Relaxed surfaces of CuCo2O4H (P21/m)

Miller indices refer to the conventional cell with roughly a = 4.9 Å, b = 2.8 Å, c = 10.2 Å, beta = 99.3°. A slab's termination, or an adsorbate's site, needn't be the most stable one. Unless it was free, the lattice is the bulk crystal's, which may come from another functional.

A (001) slab (8 Co, 4 Cu, 4 H and 16 O atoms), relaxed in r2SCAN+U:
32
Lattice="2.8413 0 0 0 4.9237 0 0 0 33.8903" pbc="T T F"
H 0.71 4.598 7.165
O 2.131 2.022 8.136
O 0.71 4.518 8.123
Co 2.131 0.435 9.11
Co 0.71 2.824 9.084
O 0.71 1.221 10.075
O 2.131 3.683 10.062
Cu 0.71 1.229 11.934
Cu 2.131 3.684 11.914
O 0.71 1.229 13.784
O 2.131 3.693 13.776
Co 0.71 4.5 14.749
Co 2.131 2.064 14.756
O 2.131 0.405 15.716
O 0.71 2.877 15.712
H 2.131 0.394 16.779
H 0.71 2.879 17.111
O 2.131 0.396 18.178
O 0.71 2.868 18.174
Co 0.71 1.209 19.134
Co 2.131 3.697 19.141
O 2.131 2.044 20.106
O 0.71 4.505 20.115
Cu 2.131 2.044 21.956
Cu 0.71 4.513 21.976
O 2.131 2.052 23.816
O 0.71 4.514 23.828
Co 2.131 0.449 24.807
Co 0.71 2.839 24.781
O 0.71 1.251 25.755
O 2.131 3.679 25.767
H 2.131 3.599 26.725

A (10-1) slab (12 Co, 6 Cu, 6 H and 24 O atoms), relaxed in r2SCAN+U:
48
Lattice="2.8413 0 0 0 10.5614 0 0 0 26.99" pbc="T T F"
O 2.131 7.676 7.149
O 2.131 2.901 7.249
H 2.131 3.876 7.533
Co 0.71 6.577 7.631
Cu 2.131 9.39 7.743
Co 0.71 1.838 7.791
O 2.131 5.359 8.02
O 2.131 0.626 8.2
O 0.71 6.895 9.445
O 0.71 2.19 9.58
Co 2.131 5.726 9.87
Cu 0.71 8.685 9.949
H 0.71 3.586 10.013
Co 2.131 1.04 10.065
O 0.71 4.555 10.361
O 0.71 10.432 10.567
O 2.131 6.124 11.758
O 2.131 1.45 11.938
Co 0.71 4.94 12.241
H 2.131 2.466 12.282
Cu 2.131 7.889 12.33
Co 0.71 0.275 12.433
O 2.131 3.774 12.712
O 2.131 9.662 12.897
O 0.71 5.356 14.093
O 0.71 0.683 14.278
Co 2.131 4.182 14.557
H 0.71 1.991 14.708
Cu 0.71 7.129 14.66
Co 2.131 10.079 14.749
O 0.71 3.007 15.052
O 0.71 8.895 15.232
O 2.131 4.586 16.423
O 2.131 10.464 16.629
Co 0.71 3.417 16.925
H 2.131 0.871 16.977
Cu 2.131 6.334 17.041
Co 0.71 9.292 17.12
O 2.131 2.267 17.41
O 2.131 8.124 17.545
O 0.71 3.831 18.79
O 0.71 9.659 18.97
Co 2.131 2.62 19.199
Cu 0.71 5.629 19.247
Co 2.131 8.441 19.359
H 0.71 0.581 19.457
O 0.71 1.556 19.741
O 0.71 7.342 19.841

A (110) slab (20 Co, 10 Cu, 10 H and 40 O atoms), relaxed in r2SCAN+U:
80
Lattice="5.6847 0 0 -1.4293 10.0751 0 0 0 26.604" pbc="T T F"
H 2.132 4.861 6.71
O 2.132 3.95 7.015
O 4.974 4.029 7.14
Co 0.66 3.11 7.843
Co 3.604 3.11 7.843
O 0.707 8.412 8.333
O 3.547 8.413 8.332
Cu 2.132 0.155 8.516
Cu 4.977 0.157 8.517
O 2.132 1.993 8.526
O 4.974 2.009 8.553
Co -0.715 7.447 9.012
Co 2.126 7.459 9.02
O 0.717 3.841 9.529
O 3.547 3.841 9.529
H 0.706 5.289 9.583
H 3.551 5.289 9.583
O 0.706 6.329 9.675
O 3.547 6.329 9.676
Co 2.132 2.811 10.234
Co 4.974 2.824 10.255
O -0.716 8.142 10.722
O 2.127 8.144 10.73
Cu -0.719 10.009 10.811
Cu 2.127 10.01 10.813
O 0.708 1.778 11.003
O 3.555 1.779 11.003
Co 0.706 7.091 11.446
Co 3.548 7.092 11.446
O 2.132 3.619 11.989
O 4.974 3.625 11.998
H 2.13 4.668 12.074
H 4.972 4.682 12.08
O -0.716 6.072 12.164
O 2.127 6.074 12.164
Co 0.711 2.59 12.729
Co 3.552 2.59 12.729
O 0.705 7.919 13.152
O 3.549 7.92 13.154
Cu 0.703 9.772 13.302
Cu 3.547 9.773 13.302
O 2.131 1.551 13.45
O 4.975 1.552 13.452
Co -0.716 6.88 13.875
Co 2.127 6.881 13.875
O 0.711 3.399 14.44
O 3.552 3.397 14.44
H 0.708 4.789 14.524
H 3.55 4.802 14.53
O 0.706 5.846 14.606
O 3.548 5.852 14.615
Co 2.132 2.379 15.158
Co 4.974 2.379 15.158
O -0.713 7.692 15.601
O 2.124 7.692 15.601
Cu -0.716 9.537 15.793
Cu 2.123 9.536 15.791
O 0.711 1.328 15.882
O 3.553 1.327 15.874
Co 0.706 6.647 16.349
Co 3.548 6.66 16.37
O 2.132 3.142 16.928
O 4.973 3.142 16.929
H 2.129 4.182 17.021
H 4.973 4.182 17.021
O -0.722 5.63 17.075
O 2.133 5.63 17.075
Co 0.71 2.024 17.592
Co 3.553 2.011 17.584
O 0.705 7.462 18.051
O 3.548 7.477 18.078
Cu 0.702 9.314 18.087
Cu 3.548 9.315 18.088
O 2.133 1.057 18.272
O 4.973 1.058 18.271
Co -0.665 6.36 18.761
Co 2.076 6.36 18.761
O 0.706 5.442 19.464
O 3.548 5.521 19.589
H 3.548 4.61 19.894

A (30-2) slab (28 Co, 14 Cu, 14 H and 56 O atoms), relaxed in r2SCAN+U:
112
Lattice="2.8413 0 0 0 30.5193 0 0 0 28.3055" pbc="T T F"
O 0.71 4.011 7.274
H 0.71 4.894 7.659
Co 2.131 2.949 7.905
O 0.71 28.683 7.861
Cu 0.71 30.467 8.21
O 0.71 1.798 8.399
Co 2.131 27.652 8.477
O 0.71 23.909 8.665
H 0.71 24.914 8.783
O 0.71 26.491 9.017
Co 2.131 22.926 9.347
O 0.71 18.128 9.467
O 2.131 3.548 9.615
Cu 0.71 19.923 9.76
O 0.71 21.776 9.908
Co 2.131 17.108 10.101
Co 0.71 2.461 10.221
O 2.131 28.198 10.235
O 0.71 13.394 10.339
H 0.71 14.405 10.448
Cu 2.131 30.045 10.492
O 0.71 15.955 10.665
Co 0.71 27.09 10.801
O 2.131 1.339 10.854
Co 2.131 12.422 11.032
O 0.71 7.629 11.149
O 2.131 23.526 11.068
H 2.131 24.972 11.254
O 2.131 25.989 11.441
Cu 0.71 9.425 11.468
O 0.71 11.279 11.614
Co 0.71 22.455 11.714
Co 2.131 6.619 11.78
O 2.131 17.686 11.848
O 0.71 3.076 12.007
Cu 2.131 19.539 12.049
H 0.71 4.378 12.186
O 0.71 5.467 12.357
Co 0.71 16.593 12.44
O 2.131 21.364 12.371
Co 2.131 1.986 12.623
O 0.71 27.729 12.628
O 2.131 13.034 12.749
H 2.131 14.495 12.934
Cu 0.71 29.562 12.957
O 2.131 15.507 13.112
O 0.71 0.874 13.275
Co 2.131 26.629 13.251
Co 0.71 11.963 13.396
O 2.131 7.197 13.53
O 0.71 23.126 13.487
H 0.71 24.464 13.694
Cu 2.131 9.046 13.756
O 0.71 25.528 13.873
O 2.131 10.88 14.061
Co 2.131 22.055 14.132
Co 0.71 6.095 14.173
O 0.71 17.269 14.245
O 2.131 2.621 14.432
Cu 0.71 19.103 14.549
H 2.131 3.685 14.611
O 2.131 5.024 14.818
O 0.71 20.952 14.776
Co 2.131 16.186 14.909
O 2.131 27.276 15.03
Co 0.71 1.52 15.055
O 0.71 12.642 15.194
Cu 2.131 29.106 15.349
H 0.71 13.655 15.371
O 0.71 15.116 15.557
O 2.131 0.421 15.677
Co 0.71 26.164 15.683
O 0.71 6.786 15.935
Co 2.131 11.556 15.865
O 2.131 22.683 15.948
H 2.131 23.772 16.119
Cu 0.71 8.61 16.256
O 2.131 25.073 16.298
O 0.71 10.464 16.458
Co 0.71 21.53 16.525
Co 2.131 5.695 16.591
O 2.131 16.871 16.692
Cu 2.131 18.724 16.838
O 0.71 2.161 16.864
H 0.71 3.178 17.052
O 0.71 4.624 17.237
O 2.131 20.521 17.157
Co 0.71 15.728 17.274
Co 2.131 1.059 17.505
O 0.71 26.81 17.452
O 2.131 12.194 17.64
Cu 0.71 28.624 17.814
H 2.131 13.744 17.857
O 2.131 14.756 17.966
Co 2.131 25.689 18.084
O 0.71 30.471 18.07
Co 0.71 11.041 18.205
O 2.131 6.373 18.398
Cu 2.131 8.226 18.546
O 0.71 24.601 18.691
O 2.131 10.022 18.838
Co 0.71 5.224 18.958
O 2.131 1.659 19.288
H 2.131 3.236 19.522
O 2.131 4.24 19.64
Co 0.71 0.497 19.829
O 2.131 26.351 19.907
Cu 2.131 28.202 20.096
Co 0.71 25.2 20.401
O 2.131 29.985 20.445
H 2.131 23.256 20.647
O 2.131 24.139 21.031

A (10-2) slab (12 Co, 6 Cu, 6 H and 24 O atoms), relaxed in r2SCAN+U:
48
Lattice="2.8413 0 0 0 12.9623 0 0 0 26.0256" pbc="T T F"
O 0.71 7.585 7.143
O 0.71 5.113 7.16
Co 2.131 6.373 7.212
H 2.131 2.824 8.331
Cu 0.71 8.974 8.3
O 2.131 3.507 9.011
Co 0.71 4.808 8.989
O 2.131 6.04 9.026
O 0.71 0.01 9.266
O 0.71 10.501 9.368
Co 2.131 11.771 9.404
H 0.71 0.768 9.937
Cu 2.131 7.545 10.114
Co 2.131 3.196 10.938
O 0.71 4.478 10.903
O 0.71 1.946 10.965
O 2.131 11.491 11.209
O 2.131 8.966 11.307
Co 0.71 10.237 11.255
Cu 0.71 5.929 12.063
H 2.131 12.623 12.176
Co 0.71 1.696 12.826
O 2.131 2.954 12.811
O 2.131 0.417 12.87
O 0.71 7.402 13.215
Co 2.131 8.661 13.2
O 0.71 9.94 13.156
H 0.71 10.695 13.85
Cu 2.131 4.427 13.962
O 0.71 1.39 14.718
Co 2.131 0.12 14.77
O 0.71 11.828 14.817
O 2.131 5.878 15.123
Co 0.71 7.16 15.088
O 2.131 8.41 15.06
Cu 0.71 2.811 15.912
H 2.131 9.588 16.088
Co 0.71 11.547 16.622
O 2.131 12.818 16.658
O 2.131 10.347 16.759
O 0.71 4.316 17
Co 2.131 5.548 17.037
O 0.71 6.849 17.014
Cu 2.131 1.383 17.726
H 0.71 7.532 17.695
Co 0.71 3.984 18.814
O 2.131 2.771 18.882
O 2.131 5.243 18.866

A (210) slab (24 Co, 12 Cu, 12 H and 48 O atoms), relaxed in r2SCAN+U:
96
Lattice="7.519 0 0 -1.0806 10.1185 0 0 0 24.7516" pbc="T T F"
O 2.928 3.907 7.137
O 6.122 8.447 7.144
H 2.959 4.927 7.265
Co 1.368 2.909 7.447
Co 4.562 7.409 7.411
Cu 7.302 0.119 7.457
O -0.159 1.938 7.542
O 3.052 6.46 7.474
O 5.613 3.826 8.027
O 1.283 8.355 8.044
H 5.607 4.806 8.202
Co -0.308 7.452 8.238
Cu 2.362 0.018 8.325
Co 4.028 2.939 8.289
O 2.466 1.862 8.448
O 5.666 6.379 8.398
O 4.006 8.226 8.94
O 0.816 3.736 8.951
Co 2.396 7.232 9.047
Co 6.732 2.76 9.12
H 0.796 5.239 9.117
Cu 4.046 10.062 9.146
O 5.11 1.777 9.347
O 0.789 6.24 9.279
O 3.5 3.635 9.895
O -0.817 8.1 9.894
Co 1.889 2.662 10.11
H 3.51 5.109 10.073
Co 5.11 7.101 10.056
Cu -0.793 9.955 10.052
O 3.489 6.121 10.219
O 0.275 1.673 10.291
O 6.182 3.545 10.801
O 1.865 7.976 10.777
H 6.167 4.584 10.945
Co 4.567 2.551 11.001
Co 0.25 6.975 10.973
Cu 1.868 9.819 10.996
O 2.966 1.551 11.221
O 6.163 5.992 11.156
O 1.352 3.437 11.746
O 4.549 7.872 11.71
Co -0.253 2.45 11.944
H 1.339 4.809 11.944
Co 2.948 6.869 11.891
Cu 4.552 9.719 11.929
O 5.644 1.449 12.132
O 1.332 5.868 12.088
O -0.276 7.752 12.619
O 4.036 3.333 12.664
H 4.029 4.392 12.808
Co 5.621 6.751 12.808
Cu -0.264 9.601 12.823
Co 2.42 2.333 12.861
O 0.819 1.329 13.041
O 4.015 5.764 13.005
O 2.401 7.65 13.531
O 6.723 3.209 13.596
Co 5.117 2.226 13.779
H 6.72 4.617 13.807
Co 0.8 6.65 13.751
Cu 2.419 9.501 13.756
O 3.503 1.225 13.974
O 6.705 5.656 13.95
O 1.879 3.08 14.532
O 5.093 7.528 14.461
Co 3.479 6.539 14.641
Co 0.257 2.1 14.695
H 1.858 4.092 14.678
Cu 5.08 9.365 14.699
O 6.184 1.101 14.857
O 1.868 5.567 14.856
O 0.258 7.424 15.404
O 4.579 2.961 15.472
H 4.572 3.962 15.635
Co 6.155 6.441 15.632
Cu 0.241 9.257 15.605
Co 2.972 1.97 15.705
O 1.361 0.975 15.811
O 4.552 5.465 15.801
O 2.902 7.339 16.303
O -0.299 2.823 16.354
Cu 3.006 9.183 16.427
Co 5.676 1.75 16.513
H -0.239 4.395 16.55
Co 1.34 6.263 16.463
O 4.084 0.846 16.707
O -0.245 5.375 16.725
O 5.526 7.263 17.209
Co 0.806 1.792 17.34
O 2.316 2.742 17.278
Co 4 6.293 17.305
Cu 5.585 9.082 17.294
H 2.409 4.274 17.487
O 6.765 0.754 17.608
O 2.44 5.295 17.615

A (20-1) slab (20 Co, 10 Cu, 10 H and 40 O atoms), relaxed in r2SCAN+U:
80
Lattice="2.8413 0 0 0 20.1481 0 0 0 29.0625" pbc="T T F"
O 0.71 3.927 7.181
H 0.71 4.847 7.466
Co 2.131 2.94 7.92
O 0.71 18.332 8.33
O 0.71 1.85 8.54
Cu 0.71 20.138 8.519
Co 2.131 17.365 9.042
O 0.71 13.666 9.529
O 2.131 3.708 9.56
H 0.71 14.68 9.574
O 0.71 16.258 9.685
Co 0.71 2.689 10.273
Co 2.131 12.744 10.292
O 2.131 18.077 10.74
O 0.71 7.971 10.799
Cu 2.131 19.942 10.828
O 2.131 1.639 11.017
Cu 0.71 9.786 10.961
O 0.71 11.647 10.956
Co 0.71 17.025 11.409
Co 2.131 7.009 11.514
O 0.71 3.481 12.009
O 2.131 13.488 11.953
H 2.131 14.965 12.03
H 0.71 4.57 12.083
O 2.131 15.985 12.14
O 0.71 5.909 12.174
Co 2.131 2.44 12.74
Co 0.71 12.477 12.685
O 2.131 7.728 13.211
O 0.71 17.822 13.166
Cu 2.131 9.595 13.273
Cu 0.71 19.677 13.312
O 2.131 11.448 13.434
O 0.71 1.389 13.454
Co 0.71 6.68 13.907
Co 2.131 16.768 13.893
O 0.71 13.308 14.411
O 2.131 3.234 14.463
H 0.71 14.411 14.499
H 2.131 4.548 14.563
O 0.71 15.725 14.6
O 2.131 5.65 14.651
Co 0.71 2.19 15.17
Co 2.131 12.278 15.156
O 0.71 7.51 15.628
O 2.131 17.57 15.609
Cu 0.71 9.363 15.789
Cu 2.131 19.429 15.75
O 2.131 1.136 15.896
O 0.71 11.23 15.851
Co 0.71 16.518 16.322
Co 2.131 6.481 16.378
O 0.71 2.973 16.923
O 2.131 13.049 16.888
H 0.71 3.993 17.033
H 2.131 14.389 16.98
O 0.71 5.47 17.109
O 2.131 15.477 17.054
Co 0.71 11.949 17.548
Co 2.131 1.933 17.653
O 0.71 17.319 18.045
O 2.131 7.311 18.106
Cu 2.131 9.172 18.101
Cu 0.71 19.164 18.235
O 0.71 0.882 18.322
O 2.131 10.987 18.263
Co 0.71 6.214 18.771
Co 2.131 16.269 18.789
O 2.131 2.7 19.377
H 2.131 4.278 19.489
O 2.131 5.292 19.533
O 0.71 15.25 19.503
Co 0.71 1.594 20.021
O 2.131 17.108 20.523
Cu 2.131 18.969 20.544
O 2.131 0.626 20.733
Co 0.71 16.018 21.142
H 2.131 14.111 21.597
O 2.131 15.031 21.881

A (20-3) slab (20 Co, 10 Cu, 10 H and 40 O atoms), relaxed in r2SCAN+U with the first 38 atoms held:
80
Lattice="2.8413 0 0 0 23.1276 0 0 0 26.6723" pbc="T T F"
O 0.71 21.685 11.048
H 0.71 1.97 11.125
O 2.131 10.123 11.051
O 0.71 5.678 11.345
H 2.131 13.832 11.272
O 2.131 17.244 11.349
Co 2.131 4.418 11.587
Co 0.71 15.999 11.568
O 0.71 3.184 11.818
O 2.131 14.75 11.809
Cu 0.71 7.286 12.266
Cu 2.131 18.858 12.269
O 0.71 11.395 12.726
O 2.131 22.96 12.716
Co 0.71 21.726 12.947
Co 2.131 10.145 12.967
O 0.71 8.901 13.186
O 2.131 20.466 13.189
H 0.71 12.312 13.263
H 2.131 1.047 13.41
O 2.131 4.459 13.487
O 0.71 16.021 13.483
Co 0.71 3.214 13.705
Co 2.131 14.761 13.725
O 2.131 1.965 13.946
O 0.71 13.527 13.956
Cu 2.131 6.073 14.407
Cu 0.71 17.629 14.403
O 2.131 10.175 14.854
O 0.71 21.738 14.864
Co 0.71 8.941 15.085
Co 2.131 20.488 15.105
O 2.131 7.681 15.327
O 0.71 19.243 15.323
H 0.71 22.655 15.4
H 2.131 11.39 15.547
O 0.71 3.236 15.621
O 2.131 14.802 15.624
O 0.71 8.128 7.14
Co 2.131 6.941 7.394
O 0.71 5.688 7.545
Cu 0.71 9.679 8.072
O 0.71 13.769 8.429
Co 2.131 12.619 8.744
O 0.71 11.349 8.899
H 0.71 14.67 8.905
H 2.131 3.608 9.095
O 2.131 6.899 9.236
O 0.71 18.465 9.275
Co 0.71 5.682 9.399
Co 2.131 17.288 9.521
O 2.131 4.403 9.641
O 0.71 16.015 9.673
Cu 2.131 8.547 10.083
Cu 0.71 20.018 10.222
O 0.71 1.034 10.611
O 2.131 12.603 10.573
Co 0.71 11.372 10.805
Co 2.131 22.984 10.895
Co 0.71 13.503 15.777
Co 2.131 1.988 15.867
O 0.71 0.757 16.1
O 2.131 12.326 16.061
Cu 2.131 16.47 16.451
Cu 0.71 4.812 16.589
O 0.71 8.957 17.032
O 2.131 20.473 16.999
Co 0.71 19.199 17.151
Co 2.131 7.678 17.274
O 0.71 6.461 17.437
O 2.131 18.022 17.397
H 0.71 9.752 17.577
O 2.131 2.011 17.773
H 2.131 21.817 17.768
Co 0.71 0.741 17.928
O 2.131 22.718 18.244
Cu 2.131 3.68 18.601
O 2.131 7.672 19.127
Co 0.71 6.418 19.278
O 2.131 5.231 19.533

A (20-3) slab (20 Co, 10 Cu, 10 H and 40 O atoms), relaxed in r2SCAN+U:
80
Lattice="2.8413 0 0 0 23.1276 0 0 0 24.6815" pbc="T T F"
H 2.131 5.952 7.203
O 0.71 20.885 7.186
O 2.131 9.294 7.253
Co 0.71 8.153 7.492
Co 2.131 19.692 7.481
O 2.131 6.813 7.632
O 0.71 18.466 7.63
Cu 0.71 22.436 8.098
Cu 2.131 10.871 8.192
O 0.71 3.417 8.368
O 2.131 14.967 8.495
Co 2.131 2.245 8.715
Co 0.71 13.832 8.814
O 0.71 0.995 8.904
H 0.71 4.245 8.942
H 2.131 15.888 8.941
O 2.131 12.548 8.964
O 2.131 19.685 9.316
O 0.71 8.055 9.353
Co 0.71 18.421 9.497
Co 2.131 6.798 9.59
O 0.71 5.574 9.806
O 2.131 17.191 9.751
Cu 2.131 21.335 10.133
Cu 0.71 9.715 10.216
O 2.131 2.288 10.544
O 0.71 13.805 10.638
Co 0.71 1.059 10.807
Co 2.131 12.579 10.874
O 0.71 11.329 11.119
O 2.131 22.945 11.077
H 2.131 3.523 11.359
H 0.71 15.111 11.361
O 0.71 18.471 11.439
O 2.131 6.856 11.467
Co 2.131 17.241 11.624
Co 0.71 5.619 11.695
O 2.131 4.368 11.946
O 0.71 15.987 11.89
Cu 0.71 20.092 12.315
Cu 2.131 8.494 12.367
O 0.71 1.091 12.736
O 2.131 12.6 12.792
Co 2.131 22.967 12.987
Co 0.71 11.345 13.058
O 2.131 10.115 13.243
O 0.71 21.73 13.214
H 0.71 1.936 13.323
H 2.131 13.476 13.321
O 0.71 5.642 13.605
O 2.131 17.257 13.563
Co 0.71 16.008 13.807
Co 2.131 4.4 13.874
O 2.131 14.781 14.043
O 0.71 3.171 14.138
Cu 0.71 7.251 14.548
Cu 2.131 18.871 14.465
O 0.71 11.395 14.93
O 2.131 23.012 14.875
Co 0.71 21.788 15.092
Co 2.131 10.165 15.184
O 2.131 20.532 15.328
O 0.71 8.901 15.365
H 2.131 1.214 15.739
H 0.71 12.699 15.741
O 0.71 16.038 15.717
O 2.131 4.464 15.778
Co 2.131 14.754 15.868
Co 0.71 3.214 15.967
O 0.71 13.619 16.187
O 2.131 2.042 16.314
Cu 0.71 17.715 16.489
Cu 2.131 6.15 16.584
O 0.71 21.774 17.049
O 2.131 10.12 17.051
Co 0.71 8.895 17.201
Co 2.131 20.434 17.189
O 0.71 19.292 17.428
O 2.131 7.701 17.495
H 0.71 22.635 17.479
